Relaxed structures from a DFT study of interstitial F in GeSi3 (P-4m2)

They can include metastable forms and reference structures, such as a clean host or a free molecule. Learned potentials proposed many of the starting structures, and made any amorphous part.

A periodic cell (FGe12Si36, charge -1), relaxed in r2SCAN:
49
Lattice="-3.8855 -7.7711 -5.4926 3.8855 -7.7711 5.4926 -7.7711 3.8855 5.4926" pbc="T T T"
F -3.883 -7.769 -2.754
Si -5.86 -5.8 -2.75
Si -1.919 -11.67 -1.408
Si -5.777 -7.773 -1.439
Si -1.977 -7.77 -1.432
Si -5.846 -3.88 -1.398
Si -1.925 -3.876 -1.404
Ge 0.005 -11.689 0.021
Ge -3.877 -11.643 -0.011
Ge -7.735 -7.776 -0.029
Ge -0.032 -7.769 -0.009
Ge -7.785 -3.885 0.021
Ge -3.885 -3.904 -0.009
Ge 0.003 -3.86 0.016
Ge -3.878 -7.763 0.053
Si 0 -13.643 1.418
Si -3.879 -9.716 1.418
Si -0.005 -9.719 1.38
Si -7.759 -5.852 1.397
Si -3.875 -5.822 1.431
Si 0.006 -5.825 1.38
Si -3.897 -1.968 1.395
Si -7.761 -1.928 1.403
Si 0.004 -1.914 1.419
Si -5.829 -9.71 2.747
Si 1.922 -9.725 2.738
Si -9.686 -5.856 2.748
Si 1.936 -5.828 2.738
Si -1.969 -1.973 2.741
Si -9.69 -1.911 2.746
Si -5.825 -1.944 2.749
Si -1.933 -9.716 2.753
Si -5.825 -5.818 2.755
Si -1.92 -5.823 2.751
Si -5.828 -11.662 4.069
Si -5.834 -7.765 4.086
Si -1.927 -7.768 4.08
Si 1.936 -7.777 4.053
Si -5.838 -3.882 4.101
Si -1.948 -3.893 4.091
Si -5.827 -0.007 4.094
Ge -3.876 -7.767 5.482
Ge 0.012 -7.779 5.498
Ge -3.888 -3.887 5.504
Si -3.896 -5.834 6.898
Si -0.014 -5.818 6.88
Si -3.889 -1.932 6.888
Si -1.946 -5.839 8.235
Ge -3.895 -3.896 10.937

A periodic cell (FGe12Si36, charge +1), relaxed in r2SCAN:
49
Lattice="-3.8855 -7.7711 -5.4926 3.8855 -7.7711 5.4926 -7.7711 3.8855 5.4926" pbc="T T T"
Si -5.866 -5.808 -2.687
Si -1.903 -5.816 -2.678
Si -1.946 -11.682 -1.396
Si -5.815 -7.786 -1.394
Si -1.953 -7.795 -1.393
Si -5.849 -3.863 -1.362
Si -1.937 -3.873 -1.367
Ge -0.01 -11.484 -0.011
Ge -3.887 -7.792 0.021
Ge -7.799 -3.916 0.028
Ge -3.888 -3.905 0.023
F 0.04 -14.299 0.349
Si -3.901 -9.736 1.416
Si -0.042 -9.617 1.387
Si -7.763 -5.87 1.395
Si -3.881 -5.85 1.408
Si 0.006 -5.824 1.413
Si -7.79 -1.958 1.397
Si -3.892 -1.966 1.403
Si 0.006 -2.015 1.48
Si 0.006 -13.182 1.647
Si -5.86 -9.766 2.75
Si -5.827 -5.877 2.746
Si -5.84 -1.993 2.736
Si -1.96 -9.714 2.758
Si -9.681 -5.853 2.761
Si -1.939 -5.836 2.752
Si -1.966 -1.955 2.764
Si -5.747 -11.797 3.967
Si 1.876 -7.887 3.971
Si -5.837 -7.815 4.091
Si -1.937 -7.782 4.087
Si -5.833 -3.928 4.076
Si -1.949 -3.901 4.095
Si -5.813 -0.052 4.064
Ge -7.771 3.292 5.116
Ge -3.887 -7.807 5.473
Ge 0.023 -7.827 5.47
Ge -3.896 -3.92 5.485
Ge -0.003 -3.893 5.492
Ge -7.77 -3.825 5.478
Ge -7.743 -0.015 5.492
Ge -3.885 -0.031 5.486
Si 0.052 -5.87 6.824
Si -3.884 -5.876 6.854
Si -3.89 -1.979 6.875
Si -1.889 -5.946 8.135
Si -5.859 -5.915 8.151
Si -5.808 -1.97 8.241

A periodic cell (FGe12Si36, atomic moments summing to 0.3 μB), relaxed in r2SCAN:
49
Lattice="-3.8855 -7.7711 -5.4926 3.8855 -7.7711 5.4926 -7.7711 3.8855 5.4926" pbc="T T T"
Si -5.871 -5.83 -2.691
Si -1.903 -5.802 -2.675
Si -1.946 -11.676 -1.408
Si -5.826 -7.79 -1.393
Si -1.941 -7.78 -1.408
Si -5.844 -3.873 -1.374
Si -1.931 -3.863 -1.358
Ge -0.013 -11.513 -0.007
Ge -3.877 -7.789 0.002
Ge -7.798 -3.91 0.018
Ge -3.885 -3.907 0.028
Ge 0.021 -3.892 0.03
F 0.062 -14.332 0.342
Si -3.89 -9.725 1.401
Si -0.029 -9.638 1.375
Si -7.773 -5.864 1.395
Si -3.889 -5.856 1.411
Si -0.011 -5.838 1.422
Si -7.793 -1.958 1.404
Si -3.889 -1.963 1.408
Si -0.001 -1.993 1.485
Si -0.001 -13.216 1.648
Si -5.837 -9.742 2.737
Si -1.949 -9.718 2.748
Si -5.834 -5.872 2.748
Si -5.837 -1.974 2.744
Si 1.943 -5.859 2.757
Si -9.689 -5.85 2.761
Si -1.949 -5.847 2.759
Si -1.96 -1.964 2.771
Si -5.74 -11.76 3.944
Si 1.885 -7.872 3.971
Si -5.834 -7.806 4.091
Si -1.938 -7.789 4.089
Si -5.832 -3.916 4.078
Si -1.96 -3.905 4.094
Si -5.828 -0.028 4.075
Ge -7.753 3.234 5.061
Ge -3.885 -7.805 5.482
Ge 0.035 -7.826 5.466
Ge -3.897 -3.922 5.498
Ge -0.003 -3.894 5.485
Ge -7.769 -3.837 5.483
Ge -3.89 -0.035 5.495
Si 0.044 -5.872 6.827
Si -3.888 -5.872 6.87
Si -3.899 -1.978 6.893
Si -1.892 -5.926 8.144
Si -5.857 -5.907 8.16

A periodic cell (FGe12Si36, charge +1), relaxed in r2SCAN:
49
Lattice="-3.8855 -7.7711 -5.4926 3.8855 -7.7711 5.4926 -7.7711 3.8855 5.4926" pbc="T T T"
Si -1.974 -9.731 -2.728
Si -5.853 -5.828 -2.74
Si -1.966 -5.818 -2.725
Si -1.971 -11.667 -1.392
Si -5.842 -7.761 -1.406
Si -1.959 -7.781 -1.412
Si -5.865 -3.897 -1.388
Si -1.985 -3.889 -1.375
Ge -0.041 -11.689 0.028
Ge -7.758 -7.771 0.015
Ge -3.902 -7.748 0.002
Ge -7.778 -3.892 0.034
Ge -3.938 -3.862 0.027
Ge -0.044 -3.9 0.022
Ge -0.017 -0.02 0.015
Ge -0.086 -7.822 0.083
Si -7.856 -1.869 1.331
Si -3.835 -1.828 1.297
Si -0.023 -13.624 1.418
Si -3.911 -9.701 1.399
Si -7.809 -5.839 1.428
Si -3.914 -5.818 1.415
Si -0.007 -5.836 1.413
Si -0.031 -1.96 1.418
Si -0.049 -9.772 1.459
Si -5.844 -1.495 2.442
Si -5.849 -9.792 2.745
Si -5.866 -6.021 2.748
Si -1.965 -5.826 2.737
Si -1.992 -9.733 2.776
Si 1.919 -9.729 2.771
Si -1.979 -1.929 2.759
F -5.781 -3.14 3.16
Si -5.837 -11.689 4.116
Si -5.887 -7.894 4.099
Si -1.964 -7.763 4.065
Si 1.966 -7.754 4.051
Si -1.98 -3.892 4.079
Si -5.841 0.048 4.158
Si -5.854 -4.392 4.405
Ge -3.927 -7.723 5.434
Ge 0.022 -7.68 5.406
Ge -0.036 -3.861 5.49
Ge -3.857 -3.938 5.577
Si -3.892 -5.877 6.949
Si -0.011 -5.803 6.881
Si -3.906 -1.944 6.896
Si -5.83 -1.931 8.232
Si -1.936 -5.84 8.255

A periodic cell (FGe12Si36, charge +1), relaxed in r2SCAN:
49
Lattice="-3.8855 -7.7711 -5.4926 3.8855 -7.7711 5.4926 -7.7711 3.8855 5.4926" pbc="T T T"
Si -5.859 -5.801 -2.704
Si -1.884 -5.746 -2.628
Si -1.949 -11.636 -1.392
Si -5.813 -7.765 -1.392
Si -1.946 -7.749 -1.378
Si -5.843 -3.849 -1.369
Si -1.919 -3.814 -1.328
Ge -3.89 -11.636 0.003
Ge -0.013 -11.479 -0.001
Ge -3.886 -7.768 0.025
Ge -7.8 -3.893 0.025
Ge -3.891 -3.879 0.033
Si -3.901 -9.711 1.422
Si -0.031 -9.604 1.404
Si -7.762 -5.844 1.397
Si -3.884 -5.828 1.415
Si 0.009 -5.804 1.424
Si -7.796 -1.931 1.405
Si -3.896 -1.941 1.413
Si 0.012 -1.989 1.488
Si 0.032 -13.16 1.669
Si -5.845 -1.969 2.743
Si -5.859 -9.747 2.754
Si -1.958 -9.694 2.761
Si -5.83 -5.854 2.753
Si -9.675 -5.802 2.768
Si -1.941 -5.815 2.756
Si -1.966 -1.933 2.768
Si -5.744 -11.79 3.955
Si 1.881 -7.82 3.996
Si -5.84 -7.796 4.096
Si -1.944 -7.761 4.09
Si -5.833 -3.905 4.082
Si -1.947 -3.88 4.097
Si -5.811 -0.027 4.069
Ge -7.768 3.318 5.118
Ge -3.892 -7.782 5.48
Ge 0.014 -7.806 5.473
Ge -3.895 -3.891 5.487
Ge -7.763 -3.809 5.494
Ge -7.727 0.012 5.516
Ge -3.882 -0.005 5.487
F -7.428 -10.447 5.946
Si 0.052 -5.85 6.818
Si -3.882 -5.846 6.856
Si -3.888 -1.951 6.878
Si -1.884 -5.931 8.126
Si -5.842 -5.863 8.178
Si -5.805 -1.922 8.246

A periodic cell (FGe12Si36, charge -1), relaxed in r2SCAN:
49
Lattice="-3.8855 -7.7711 -5.4926 3.8855 -7.7711 5.4926 -7.7711 3.8855 5.4926" pbc="T T T"
Si -5.76 -5.817 -2.73
Si -1.894 -11.636 -1.411
Si -5.768 -7.767 -1.41
Si -1.905 -7.779 -1.426
Si -5.79 -3.887 -1.389
Si -1.889 -3.914 -1.41
Ge -3.836 -11.673 0.006
Ge -7.717 -7.764 -0.011
Ge -3.833 -7.777 0.014
Ge -7.744 -3.888 0.009
Ge -3.835 -3.874 0.006
Si 0.037 -13.62 1.372
Si -3.837 -9.733 1.41
Si 0.057 -9.73 1.407
Si -7.739 -5.832 1.407
Si -3.846 -5.821 1.404
Si 0.053 -5.837 1.402
Si -3.842 -1.954 1.445
Si -7.739 -1.942 1.405
Si 0.028 -1.93 1.37
Si -9.698 -5.828 2.735
Si -5.79 -5.836 2.747
Si -9.691 -1.956 2.738
Si -5.775 -9.72 2.753
Si -1.9 -9.728 2.755
F 0.193 -7.759 2.842
Si -1.909 -5.814 2.755
Si -1.885 -1.952 2.764
Si -5.797 -1.95 2.763
Si 1.833 -7.767 3.985
Si -5.824 -11.65 4.116
Si -5.797 -7.78 4.089
Si -1.874 -7.774 4.099
Si -5.797 -3.898 4.09
Si -1.91 -3.888 4.104
Si -5.792 0.004 4.089
Ge 3.817 -7.771 5.438
Ge -7.739 -7.771 5.496
Ge -3.836 -7.785 5.476
Ge -7.746 -3.901 5.478
Ge -3.855 -3.89 5.516
Ge -7.735 -0.012 5.501
Ge 0.034 -7.767 5.589
Si -3.822 -5.857 6.891
Si 0.054 -5.816 6.945
Si -3.817 -1.925 6.89
Si -5.749 -5.886 8.231
Si -5.749 -1.884 8.22
Si -1.896 -5.813 8.261

A periodic cell (FGe12Si36, charge -1), relaxed in r2SCAN:
49
Lattice="-3.8855 -7.7711 -5.4926 3.8855 -7.7711 5.4926 -7.7711 3.8855 5.4926" pbc="T T T"
Si -5.808 -5.832 -2.766
Si -1.939 -5.823 -2.721
Si -1.958 -11.645 -1.421
Si -5.831 -7.763 -1.41
Si -1.94 -7.769 -1.397
Si -5.815 -3.904 -1.408
Si -1.931 -3.886 -1.391
Ge -0.034 -11.625 -0.002
Ge -3.886 -7.766 0.004
Ge 0.005 -7.771 0.008
Ge -7.74 -3.914 0.01
Ge -3.876 -3.876 0.009
Ge -0.028 -0.029 0
Si 0.026 -13.599 1.373
Si -3.889 -9.716 1.393
Si -0.021 -9.706 1.411
Si -7.747 -5.842 1.41
Si -3.892 -5.821 1.406
Si 0.009 -5.825 1.397
Si -0.011 -1.952 1.405
Si -7.793 -1.939 1.377
Si -3.892 -1.938 1.414
Si -5.833 -9.721 2.721
Si 1.937 -9.726 2.739
Si -9.713 -5.817 2.734
Si -1.937 -5.821 2.739
Si -5.847 -1.942 2.742
Si -1.956 -9.709 2.767
Si -5.822 -5.853 2.773
Si -1.947 -1.946 2.759
Si -5.824 -11.635 4.114
Si -5.824 -7.805 4.117
Si -1.933 -7.752 4.089
Si 1.932 -7.791 4.079
Si -5.832 -3.889 4.073
Si -1.952 -3.889 4.096
Si -5.816 0 4.072
F -5.818 -9.714 5.463
Ge 0.004 -7.768 5.496
Ge -3.859 -7.733 5.503
Ge -3.904 -3.893 5.496
Ge -0.003 -3.893 5.495
Ge -7.75 0.002 5.495
Ge -3.887 -0.001 5.496
Si -3.87 -5.815 6.91
Si -0.003 -5.833 6.905
Si -3.885 -1.947 6.877
Si -5.822 -1.947 8.241
Si -1.939 -5.81 8.26

A periodic cell (FGe24Si72, atomic moments summing to 0.2 μB), relaxed in r2SCAN:
97
Lattice="7.7711 0 -10.9852 3.8855 11.6566 -5.4926 7.7711 3.8855 10.9852" pbc="T T T"
Si 9.726 7.767 -12.405
Si 9.716 11.669 -12.376
Si 13.584 11.653 -12.4
Ge 7.781 4.094 -10.956
Ge 11.66 7.775 -10.992
Ge 11.659 11.659 -10.979
F 7.832 1.237 -10.619
Si 11.657 5.843 -9.577
Si 7.819 9.74 -9.631
Si 11.663 9.718 -9.577
Si 15.506 13.576 -9.636
Si 7.78 5.986 -9.543
Si 7.781 2.364 -9.333
Si 5.795 1.967 -8.187
Si 9.764 1.988 -8.167
Si 5.826 5.837 -8.235
Si 9.725 5.858 -8.227
Si 9.722 9.722 -8.238
Si 13.608 9.708 -8.244
Si 13.6 13.592 -8.244
Si 5.913 11.575 -7.025
Si 5.82 3.916 -6.868
Si 9.733 3.944 -6.852
Si 5.832 7.775 -6.902
Si 9.729 7.793 -6.885
Si 13.606 7.77 -6.899
Si 9.708 11.669 -6.891
Si 13.598 11.655 -6.902
Ge 7.773 3.898 -5.478
Ge 11.68 3.911 -5.471
Ge 7.775 7.768 -5.503
Ge 11.673 7.781 -5.489
Ge 7.758 11.646 -5.495
Ge 15.543 11.648 -5.504
Ge 11.657 11.659 -5.496
Si 3.881 1.962 -4.071
Si 7.767 1.952 -4.08
Si 3.889 5.797 -4.067
Si 7.78 5.845 -4.075
Si 11.677 5.855 -4.06
Si 7.781 9.708 -4.091
Si 11.67 9.726 -4.085
Si 15.551 9.714 -4.089
Si 11.657 13.608 -4.089
Si 15.541 13.592 -4.096
Si 3.877 9.63 -4.034
Si 1.95 5.814 -2.751
Si 5.842 9.706 -2.753
Si 9.723 9.705 -2.755
Si 13.601 13.594 -2.756
Si 5.825 1.949 -2.741
Si 5.834 5.827 -2.742
Si 9.726 5.832 -2.737
Si 13.629 5.829 -2.736
Si 13.613 9.699 -2.749
Si 17.464 13.603 -2.736
Si 13.514 3.805 -1.523
Si 1.939 3.895 -1.385
Si 5.831 3.894 -1.4
Si 9.718 3.886 -1.405
Si 5.833 7.777 -1.402
Si 9.717 7.777 -1.397
Si 13.618 7.779 -1.378
Si 9.71 11.653 -1.423
Si 13.606 11.656 -1.42
Ge 3.888 3.898 0
Ge 7.774 3.886 -0.001
Ge 11.662 3.875 -0.003
Ge 7.772 7.763 0
Ge 11.663 7.78 -0.001
Ge 7.759 11.629 -0.036
Ge 11.658 11.643 -0.029
Ge 15.563 11.718 -0.047
Si 3.876 1.954 1.396
Si 7.782 5.831 1.41
Si 11.672 5.838 1.396
Si 7.774 9.712 1.401
Si 11.66 9.724 1.406
Si 11.661 13.588 1.372
Si 13.65 13.531 2.65
Si 5.823 1.94 2.735
Si 5.833 5.828 2.738
Si 9.73 5.818 2.736
Si 9.715 9.7 2.736
Si 9.675 13.522 2.655
Si 5.827 3.892 4.08
Si 9.719 3.886 4.077
Si 9.718 7.766 4.077
Si 9.71 11.642 4.076
Ge 11.658 14.929 5.069
Ge 7.775 3.88 5.474
Ge 11.651 3.917 5.487
Ge 7.779 7.771 5.483
Ge 11.643 7.766 5.5
Ge 11.655 11.603 5.484
Si 7.777 5.828 6.885
Si 9.701 5.827 8.243

A periodic cell (FGe24Si72, charge -1), relaxed in r2SCAN:
97
Lattice="7.7711 0 -10.9852 3.8855 11.6566 -5.4926 7.7711 3.8855 10.9852" pbc="T T T"
F 11.653 11.661 -13.733
Si 9.702 7.755 -12.392
Si 9.749 11.657 -12.412
Si 13.564 11.655 -12.409
Ge 7.77 3.862 -10.972
Ge 7.772 7.772 -10.978
Ge 11.656 7.781 -10.994
Ge 7.796 11.657 -11.004
Ge 11.656 11.656 -10.938
Si 7.77 1.909 -9.565
Si 7.768 5.821 -9.594
Si 11.65 5.835 -9.591
Si 7.769 9.723 -9.591
Si 11.654 9.709 -9.562
Si 15.543 13.586 -9.589
Si 9.739 1.969 -8.239
Si 5.832 5.837 -8.243
Si 9.709 5.837 -8.244
Si 5.835 9.706 -8.247
Si 9.705 9.714 -8.234
Si 13.605 9.706 -8.237
Si 5.815 3.901 -6.897
Si 9.723 3.9 -6.898
Si 5.814 7.77 -6.898
Si 9.707 7.772 -6.899
Si 13.603 7.768 -6.892
Si 5.833 11.657 -6.924
Si 9.701 11.658 -6.893
Si 13.597 11.655 -6.903
Ge 3.885 3.885 -5.482
Ge 7.769 3.876 -5.499
Ge 11.656 3.887 -5.485
Ge 3.883 7.796 -5.482
Ge 7.766 7.765 -5.502
Ge 11.652 7.772 -5.498
Ge 7.758 11.656 -5.486
Ge 11.652 11.657 -5.498
Ge 15.541 11.652 -5.504
Si 3.885 1.933 -4.096
Si 7.771 1.945 -4.067
Si 3.885 5.837 -4.101
Si 7.77 5.822 -4.098
Si 11.656 5.833 -4.09
Si 3.885 9.747 -4.074
Si 7.783 9.7 -4.093
Si 11.661 9.715 -4.093
Si 15.546 9.713 -4.092
Si 11.657 13.598 -4.09
Si 15.532 13.586 -4.093
Si 1.951 1.951 -2.751
Si 1.95 5.82 -2.75
Si 5.827 5.82 -2.753
Si 13.596 5.839 -2.751
Si 13.602 9.716 -2.751
Si 5.821 1.947 -2.74
Si 9.721 1.952 -2.74
Si 9.711 5.829 -2.747
Si 5.854 9.687 -2.749
Si 9.721 9.721 -2.749
Si 9.718 13.596 -2.746
Si 13.595 13.602 -2.747
Si 17.46 13.572 -2.747
Si 1.931 3.887 -1.403
Si 5.825 3.887 -1.403
Si 9.728 3.891 -1.393
Si 13.601 3.888 -1.425
Si 5.84 7.756 -1.407
Si 9.71 7.776 -1.409
Si 13.608 7.779 -1.403
Si 9.71 11.657 -1.393
Si 13.605 11.658 -1.404
Ge 3.882 3.892 -0.007
Ge 7.772 3.885 -0.003
Ge 11.672 3.889 0.009
Ge 7.772 7.767 0.006
Ge 11.654 7.776 -0.01
Ge 7.745 11.653 -0.017
Ge 11.661 11.658 -0.003
Si 3.896 1.955 1.402
Si 7.767 5.824 1.407
Si 11.644 5.843 1.403
Si 7.775 9.719 1.398
Si 11.657 9.713 1.401
Si 11.657 13.599 1.402
Si 5.82 5.829 2.744
Si 9.706 5.825 2.749
Si 13.574 5.858 2.747
Si 9.712 9.71 2.744
Si 9.708 13.596 2.74
Si 5.823 3.885 4.088
Si 9.72 3.885 4.098
Si 9.718 7.769 4.09
Si 9.722 11.652 4.086
Ge 7.768 3.885 5.487
Ge 7.775 7.766 5.495
Si 7.774 5.824 6.897
Ge 7.776 3.887 10.936

A periodic cell (FGe24Si72, charge +1), relaxed in r2SCAN:
97
Lattice="7.7711 0 -10.9852 3.8855 11.6566 -5.4926 7.7711 3.8855 10.9852" pbc="T T T"
Si 9.704 7.77 -12.411
Si 9.725 11.667 -12.397
Si 13.606 11.657 -12.397
Ge 7.785 3.855 -10.977
Ge 11.649 7.782 -11.001
Ge 7.787 11.652 -10.997
Ge 11.666 11.665 -10.992
Ge 7.838 7.721 -10.902
Si 7.783 1.922 -9.577
Si 11.652 5.836 -9.598
Si 7.766 9.716 -9.577
Si 11.654 9.722 -9.597
Si 15.55 13.605 -9.594
Si 7.798 5.77 -9.531
Si 13.599 9.725 -8.258
Si 5.833 1.948 -8.246
Si 9.724 1.939 -8.24
Si 5.829 5.821 -8.226
Si 9.741 5.812 -8.214
Si 5.831 9.716 -8.234
Si 9.72 9.723 -8.245
Si 5.829 3.879 -6.891
Si 9.725 3.872 -6.889
Si 5.825 7.772 -6.9
Si 9.715 7.778 -6.905
Si 13.6 7.787 -6.912
Si 5.834 11.659 -6.896
Si 9.721 11.661 -6.892
Si 13.6 11.669 -6.918
Ge 7.776 3.888 -5.499
Ge 11.66 3.891 -5.494
Ge 7.771 7.779 -5.508
Ge 11.662 7.79 -5.507
Ge 3.89 11.648 -5.499
Ge 7.778 11.661 -5.496
Ge 11.678 11.67 -5.496
Ge 15.519 11.667 -5.493
Si 11.589 13.695 -4.206
Si 15.615 13.699 -4.215
Si 3.888 1.935 -4.091
Si 7.773 1.949 -4.098
Si 3.875 5.833 -4.112
Si 7.765 5.839 -4.112
Si 11.659 5.841 -4.11
Si 3.883 9.707 -4.098
Si 7.767 9.716 -4.102
Si 11.658 9.721 -4.08
Si 15.542 9.715 -4.077
Si 13.604 14.049 -3.087
Si 1.946 1.939 -2.752
Si 5.835 1.943 -2.754
Si 9.719 1.955 -2.765
Si 1.946 5.822 -2.751
Si 13.614 5.778 -2.787
Si 5.815 5.853 -2.783
Si 9.711 5.851 -2.779
Si 5.827 9.72 -2.757
Si 9.709 9.714 -2.757
Si 17.477 13.62 -2.756
Si 13.598 9.526 -2.734
F 13.661 12.45 -2.314
Si 5.796 3.915 -1.459
Si 13.64 3.869 -1.453
Si 1.945 3.88 -1.408
Si 9.715 3.912 -1.448
Si 13.605 7.639 -1.377
Si 5.819 7.78 -1.421
Si 9.707 7.777 -1.414
Si 9.72 11.662 -1.432
Si 13.606 11.183 -1.098
Ge 7.741 3.973 -0.092
Ge 11.692 3.969 -0.099
Ge 3.889 3.892 -0.009
Ge 7.761 7.795 -0.019
Ge 11.645 7.77 -0.004
Ge 7.781 11.671 -0.016
Ge 11.598 11.627 0.059
Si 3.89 1.948 1.394
Si 11.662 5.839 1.395
Si 7.76 5.859 1.381
Si 7.772 9.729 1.387
Si 11.64 9.681 1.443
Si 11.671 13.605 1.403
Si 5.836 1.969 2.735
Si 5.824 5.847 2.73
Si 9.706 5.883 2.719
Si 9.715 13.576 2.732
Si 9.692 9.713 2.759
Si 5.818 3.906 4.074
Si 9.714 3.978 4.102
Si 9.708 7.791 4.097
Si 9.704 11.653 4.093
Ge 7.755 3.888 5.476
Ge 7.764 7.781 5.484
Ge 11.656 7.764 5.491
Ge 11.649 11.658 5.48
Si 7.785 5.834 6.877

A periodic cell (FGe24Si72, charge -1), relaxed in r2SCAN:
97
Lattice="7.7711 0 -10.9852 3.8855 11.6566 -5.4926 7.7711 3.8855 10.9852" pbc="T T T"
Si 9.705 7.777 -12.391
Si 9.705 11.654 -12.392
Si 13.59 11.658 -12.392
Ge 11.656 7.762 -10.993
Ge 11.655 11.646 -10.994
Si 7.763 1.946 -9.585
Si 7.767 5.83 -9.591
Si 7.768 9.718 -9.593
Si 11.658 9.709 -9.584
Si 15.546 13.608 -9.586
Si 11.657 5.842 -9.549
Si 9.702 1.938 -8.232
Si 5.835 5.827 -8.243
Si 9.704 5.829 -8.235
Si 5.835 9.711 -8.245
Si 9.712 9.699 -8.249
Si 13.604 9.711 -8.241
Si 5.823 3.885 -6.904
Si 9.704 3.888 -6.891
Si 5.823 7.775 -6.901
Si 9.707 7.771 -6.9
Si 13.608 7.774 -6.887
Si 9.725 11.63 -6.894
Si 5.82 11.655 -6.898
Si 13.6 11.659 -6.896
Ge 7.761 3.887 -5.489
Ge 11.654 3.889 -5.499
Ge 7.772 7.783 -5.503
Ge 11.654 7.772 -5.498
Ge 7.771 11.666 -5.5
Ge 11.659 11.655 -5.49
Ge 15.544 11.658 -5.499
Si 3.899 1.936 -4.096
Si 7.794 1.93 -4.096
Si 3.9 5.837 -4.089
Si 11.66 5.834 -4.088
Si 7.796 5.852 -4.096
Si 3.881 9.716 -4.098
Si 7.77 9.727 -4.093
Si 11.657 9.717 -4.087
Si 15.545 9.726 -4.082
Si 11.649 13.624 -4.114
Si 15.538 13.606 -4.093
Si 5.867 1.881 -2.764
Si 13.601 5.828 -2.752
Si 5.871 5.887 -2.762
Si 5.826 9.724 -2.755
Si 13.584 13.594 -2.765
Si 17.486 13.599 -2.753
Si 9.725 1.945 -2.747
F 4.034 3.897 -2.65
Si 9.724 5.824 -2.745
Si 9.713 9.711 -2.747
Si 13.598 9.706 -2.748
Si 17.481 9.723 -2.744
Si 9.723 13.591 -2.744
Si 5.677 3.886 -1.507
Si 1.954 3.886 -1.386
Si 9.681 3.887 -1.39
Si 13.593 3.888 -1.404
Si 5.84 7.799 -1.399
Si 9.709 7.772 -1.399
Si 13.595 7.769 -1.396
Si 9.715 11.656 -1.397
Si 13.594 11.658 -1.409
Ge 7.674 3.883 -0.068
Ge 11.642 3.885 -0.014
Ge 15.538 3.884 -0.002
Ge 7.771 7.771 0.007
Ge 11.652 7.77 -0.002
Ge 15.539 7.767 -0.007
Ge 7.764 11.659 -0.006
Ge 11.658 11.653 0.001
Ge 15.537 11.656 -0.006
Ge 3.871 3.884 0.079
Si 3.882 1.937 1.438
Si 7.766 5.805 1.38
Si 11.652 5.828 1.402
Si 7.775 9.722 1.402
Si 11.66 9.717 1.407
Si 11.662 13.606 1.402
Si 9.7 5.82 2.731
Si 13.599 5.822 2.742
Si 9.713 9.718 2.742
Si 9.715 13.601 2.736
Si 5.84 5.831 2.751
Si 5.829 3.885 4.091
Si 9.711 3.877 4.076
Si 9.713 7.769 4.075
Si 9.716 11.667 4.084
Ge 7.773 3.887 5.486
Ge 11.645 3.885 5.479
Ge 7.78 7.776 5.497
Ge 11.653 7.771 5.468
Ge 11.652 11.654 5.483
Si 7.774 5.829 6.901
Si 9.711 5.817 8.238

A periodic cell (FGe12Si36, charge -1), relaxed in r2SCAN:
49
Lattice="-3.8855 -7.7711 -5.4926 3.8855 -7.7711 5.4926 -7.7711 3.8855 5.4926" pbc="T T T"
Si -5.803 -5.826 -2.732
Si -1.912 -11.653 -1.367
Si -5.811 -7.761 -1.382
Si -1.947 -7.8 -1.409
Si -5.823 -3.893 -1.377
Si -1.953 -3.87 -1.409
Ge -3.864 -11.652 0.02
Ge -7.747 -7.753 0.023
Ge -3.866 -7.776 0.017
Ge -0.032 -7.833 0.009
Ge -11.631 -3.889 0.026
Ge -7.77 -3.9 0.027
Ge -3.876 -3.899 0.025
Ge -0.03 -3.839 0.004
Si 0.138 -5.837 1.321
Si 0.028 -13.602 1.415
Si -3.862 -9.716 1.428
Si 0.006 -9.736 1.43
Si -7.736 -5.832 1.428
Si -3.843 -5.843 1.428
Si -3.879 -1.951 1.42
Si -7.748 -1.949 1.406
Si -0.004 -1.936 1.428
Si -9.7 -5.849 2.75
Si -1.845 -5.834 2.702
Si -5.809 -9.715 2.763
Si -1.925 -9.721 2.782
Si -5.792 -5.828 2.765
Si 1.984 -5.823 2.808
Si -5.82 -1.956 2.759
Si -9.689 -1.947 2.765
Si -1.939 -1.943 2.785
Si -5.81 -11.662 4.092
Si -5.795 -7.774 4.092
Si -1.918 -7.752 4.085
Si 1.964 -7.77 4.122
Si -5.818 -3.898 4.122
Si -1.912 -3.918 4.085
Si -5.823 -0.011 4.117
Ge -7.731 -7.774 5.515
Ge -3.858 -7.775 5.507
Ge 0.012 -7.774 5.517
Ge -3.844 -3.909 5.504
F -5.92 -1.958 5.57
Si -3.847 -5.838 6.909
Si 0.02 -5.824 6.91
Si -3.873 -1.95 6.9
Si -5.808 -5.811 8.244
Si -1.914 -5.842 8.265

A periodic cell (FGe12Si36, charge +1), relaxed in r2SCAN:
49
Lattice="-3.8855 -7.7711 -5.4926 3.8855 -7.7711 5.4926 -7.7711 3.8855 5.4926" pbc="T T T"
Si -5.867 -5.827 -2.781
Si -1.981 -5.799 -2.738
Si -2.053 -9.574 -2.613
Si -5.776 -7.807 -1.499
Si -1.945 -11.616 -1.415
Si -5.841 -3.902 -1.426
Si -1.95 -3.856 -1.41
Si -2.027 -7.662 -1.3
Ge -7.809 -3.887 -0.066
Ge -0.02 -11.646 0.003
Ge -0.032 -7.751 0.031
Ge -3.902 -3.895 -0.023
Ge -3.964 -7.749 0.076
F -8.024 -7.011 1.015
Si -0.024 -13.592 1.392
Si -3.91 -9.737 1.393
Si -0.02 -9.709 1.399
Si -3.937 -5.792 1.421
Si -0.025 -5.819 1.409
Si -7.842 -1.98 1.361
Si -3.911 -1.955 1.356
Si 0.013 -1.934 1.364
Si -7.826 -5.451 1.696
Si -5.848 -9.723 2.729
Si -1.967 -9.727 2.733
Si 1.921 -9.692 2.743
Si -1.975 -5.842 2.739
Si 1.922 -5.792 2.732
Si -5.886 -2.005 2.659
Si -1.942 -1.997 2.679
Si -5.816 -5.76 2.829
Si -5.928 -0.063 3.961
Si -5.882 -11.674 4.062
Si -5.871 -7.775 4.069
Si -1.974 -7.79 4.071
Si 1.921 -7.741 4.071
Si -1.955 -3.908 4.065
Si -5.849 -3.84 4.139
Ge -3.911 -0.59 5.072
Ge -3.922 -7.812 5.466
Ge -0.028 -7.775 5.467
Ge 3.854 -7.755 5.484
Ge -3.887 -4 5.481
Ge -0.015 -3.89 5.468
Ge -7.771 -0.011 5.489
Si -3.922 -5.91 6.881
Si -0.029 -5.837 6.857
Si -3.902 -2.113 6.892
Si -1.967 -5.837 8.2
